Relaxed structures from a DFT study of the aqueous equilibrium [Cu(CN)(H2O)3] + CN⁻ ⇌ [Cu(CN)2(H2O)2]⁻ + H2O; ligand, in any protonation state: cyanide

They can include metastable forms and fragments. Learned potentials proposed many of the starting structures.

A dissolved species (2 C, 1 Cu and 2 N atoms, charge -1, singlet), relaxed in B3LYP-D4 in a continuum of water:
5
pbc="F F F"
Cu 0.002 0 0.001
C -0.349 -1.86 -0.082
N -0.565 -3.009 -0.132
C 0.349 1.86 0.081
N 0.563 3.009 0.132

A dissolved species (2 C, 1 Cu, 2 H, 2 N and 1 O atoms, charge -1, singlet), relaxed in B3LYP-D4 in a continuum of water:
8
pbc="F F F"
Cu 0.358 -0.497 0.566
C 1.471 0.821 1.381
N 2.148 1.642 1.873
C -0.47 -2.141 0.061
N -0.979 -3.149 -0.25
O -0.954 1 -0.847
H -0.408 1.762 -1.098
H -1.164 0.563 -1.687

A dissolved species (2 C, 1 Cu, 4 H, 2 N and 2 O atoms, charge -1, singlet), relaxed in B3LYP-D4 in a continuum of water:
11
pbc="F F F"
Cu -0.687 0.489 0.446
C -0.877 -0.465 2.098
N -0.982 -1.054 3.106
C -0.899 1.888 -0.848
N -1.017 2.736 -1.649
O -0.892 -1.462 -1.139
O 1.802 0.097 0.1
H -0.533 -1.141 -1.981
H 2.118 0.927 -0.291
H -0.232 -2.101 -0.828
H 2.199 0.086 0.985

A dissolved species (2 C, 1 Cu, 4 H, 2 N and 2 O atoms, charge -1, singlet), relaxed in B3LYP-D4 in a continuum of water:
11
pbc="F F F"
Cu 0.519 0.254 -0.518
C 0.973 -1.375 -1.425
N 1.242 -2.378 -1.97
C 0.583 2.133 -0.132
N 0.612 3.28 0.112
O 0.499 -0.616 1.815
O -1.945 -0.079 -0.366
H -2.187 -0.636 -1.122
H 0.977 0.033 2.355
H -2.347 0.781 -0.565
H 1.075 -1.396 1.815

A dissolved species with 12 outer waters (2 C, 1 Cu, 26 H, 2 N and 13 O atoms, charge -1, singlet), relaxed in B3LYP-D4 in a continuum of water:
44
pbc="F F F"
Cu 0.679 -1.877 1.18
C 1.79 -0.541 1.977
N 2.42 0.344 2.415
C -0.355 -3.479 1.058
N -1.074 -4.399 0.965
O 0.13 -0.819 -0.734
H 0.479 0.1 -0.865
H -0.068 -1.151 -1.641
O 0.868 1.761 -1.088
H 1.816 1.944 -1.304
H 0.709 2.139 -0.188
O -1.97 1.494 2.194
H -2.162 0.797 1.516
H -1.896 1.015 3.033
O 5.206 2.805 0.259
H 5.964 2.202 0.242
H 4.821 2.707 1.167
O -2.405 -0.286 0.184
H -2.854 -1.149 0.346
H -1.498 -0.512 -0.14
O -3.62 -2.742 0.635
H -4.103 -3.052 -0.147
H -2.857 -3.347 0.71
O -0.985 1.454 -3.155
H -1.863 1.456 -2.705
H -0.34 1.646 -2.436
O 4.066 2.57 2.731
H 4.715 2.39 3.428
H 3.498 1.761 2.69
O -3.401 1.329 -1.776
H -3.114 0.701 -1.064
H -4.071 0.846 -2.283
O 0.465 2.586 1.508
H -0.41 2.204 1.77
H 1.115 1.977 1.901
O -0.511 -1.241 -3.389
H -1.358 -1.69 -3.531
H -0.728 -0.272 -3.4
O 3.483 2.198 -1.778
H 3.55 2.945 -2.391
H 4.097 2.422 -1.033
O -2.774 -6.653 0.731
H -2.189 -5.868 0.842
H -3.266 -6.711 1.564

A dissolved species with 12 outer waters (2 C, 1 Cu, 24 H, 2 N and 12 O atoms, charge -1, singlet), relaxed in B3LYP-D4 in a continuum of water:
41
pbc="F F F"
Cu 0.19 1.682 -0.171
C 0.108 -0.202 -0.334
N 0.061 -1.366 -0.43
C 0.28 3.566 -0.002
N 0.339 4.729 0.105
O -1.323 10.759 1.514
H -0.616 10.072 1.517
H -1.134 11.3 0.732
O 0.604 8.767 1.595
H 1.484 9.078 1.859
H 0.731 8.336 0.709
O -2.628 -5.023 -0.695
H -2.442 -4.765 0.239
H -2.01 -4.47 -1.225
O 0.694 -3.762 1.084
H 0.869 -4.449 0.398
H 0.518 -2.943 0.572
O 0.75 7.405 -0.749
H 0.635 6.467 -0.467
H 1.603 7.426 -1.21
O -1.126 -7.308 -0.731
H -1.762 -6.545 -0.752
H -1.321 -7.823 -1.528
O 2.815 -3.391 2.816
H 2.081 -3.521 2.169
H 3.579 -3.149 2.273
O -0.607 -3.636 -2.106
H 0.051 -4.309 -1.815
H -0.4 -2.845 -1.562
O 0.979 -5.603 -0.954
H 0.312 -6.335 -0.895
H 1.807 -6.005 -1.256
O -1.861 -4.408 1.903
H -0.932 -4.152 1.68
H -2.257 -3.608 2.281
O -0.067 6.246 2.695
H 0.047 5.715 1.885
H 0.165 7.156 2.409
O -0.357 -3.061 -4.794
H -0.414 -3.258 -3.828
H 0.555 -2.763 -4.929

A dissolved species with 12 outer waters (2 C, 1 Cu, 28 H, 2 N and 14 O atoms, charge -1, singlet), relaxed in B3LYP-D4 in a continuum of water:
47
pbc="F F F"
Cu 1.155 0.444 -1.484
C 1.884 -1.241 -2.051
N 2.261 -2.326 -2.297
C 0.951 2.351 -1.629
N 0.74 3.505 -1.583
O 1.671 0.37 0.838
O -1.049 -0.172 -1.085
H -1.308 -0.961 -1.622
H 2.461 0.945 0.956
H -1.681 0.548 -1.332
H 1.907 -0.535 1.168
O 0.186 -4.285 -2.55
H 0.257 -4.774 -3.385
H 0.977 -3.703 -2.529
O 1.25 3.969 1.345
H 0.678 3.267 1.727
H 1.048 3.945 0.389
O 2.079 -2.126 1.817
H 2.415 -2.788 1.17
H 1.14 -2.373 1.989
O -4.185 0.991 0.873
H -4.901 0.352 0.741
H -3.411 0.453 1.172
O -1.943 4.374 -1.196
H -2.027 4.67 -0.276
H -0.983 4.188 -1.311
O -0.118 1.682 2.328
H 0.572 1.156 1.833
H 0.119 1.597 3.264
O -1.849 -0.342 1.499
H -1.327 0.387 1.907
H -1.536 -0.345 0.555
O -2.935 1.77 -1.509
H -3.453 1.557 -0.699
H -2.609 2.689 -1.374
O 3.115 -3.92 -0.066
H 2.636 -4.762 -0.086
H 2.858 -3.466 -0.899
O -0.601 -2.663 2.276
H -1.085 -1.828 2.052
H -0.803 -2.828 3.209
O 3.536 2.391 1.151
H 4.019 2.404 1.991
H 2.79 3.029 1.274
O -1.811 -2.381 -2.531
H -1.112 -3.08 -2.577
H -1.973 -2.132 -3.454

A dissolved species with 12 outer waters (2 C, 1 Cu, 28 H, 2 N and 14 O atoms, charge -1, singlet), relaxed in B3LYP-D4 in a continuum of water:
47
pbc="F F F"
Cu -1.379 -0.458 0.584
C -1.387 1.178 1.59
N -1.27 2.186 2.179
C -1.951 -2.264 0.261
N -2.136 -3.409 0.079
O -0.754 0.25 -1.509
H -0.887 1.206 -1.723
H -1.182 -0.266 -2.237
O 0.92 -1.237 1.305
H 1.231 -0.632 2.013
H 0.819 -2.142 1.672
O -0.707 -3.642 -2.623
H -1.079 -3.659 -1.723
H 0.244 -3.396 -2.505
O 2.651 1.861 0.352
H 2.417 1.104 -0.23
H 1.929 2.518 0.216
O 1.833 -0.465 -1.09
H 1.621 -0.843 -0.199
H 0.941 -0.147 -1.378
O -0.889 4.671 3.442
H -0.418 4.51 4.274
H -1.026 3.776 3.046
O 0.576 5.976 1.521
H 0.091 5.572 2.284
H 1.457 6.188 1.866
O -1.015 2.939 -2.023
H -0.547 3.176 -2.837
H -0.449 3.288 -1.289
O 0.349 -3.88 1.98
H -0.42 -3.919 1.382
H 0.984 -4.51 1.605
O 1.931 -2.897 -2.353
H 2.348 -2.79 -3.222
H 1.945 -1.992 -1.947
O -1.81 -1.301 -3.498
H -2.773 -1.394 -3.432
H -1.448 -2.184 -3.226
O 0.481 3.59 0.167
H 0.588 4.494 0.553
H -0.078 3.121 0.818
O 1.772 0.939 2.816
H 2.137 1.296 1.968
H 0.902 1.363 2.893
O -2.355 -6.2 -0.371
H -2.286 -5.228 -0.227
H -1.921 -6.349 -1.224
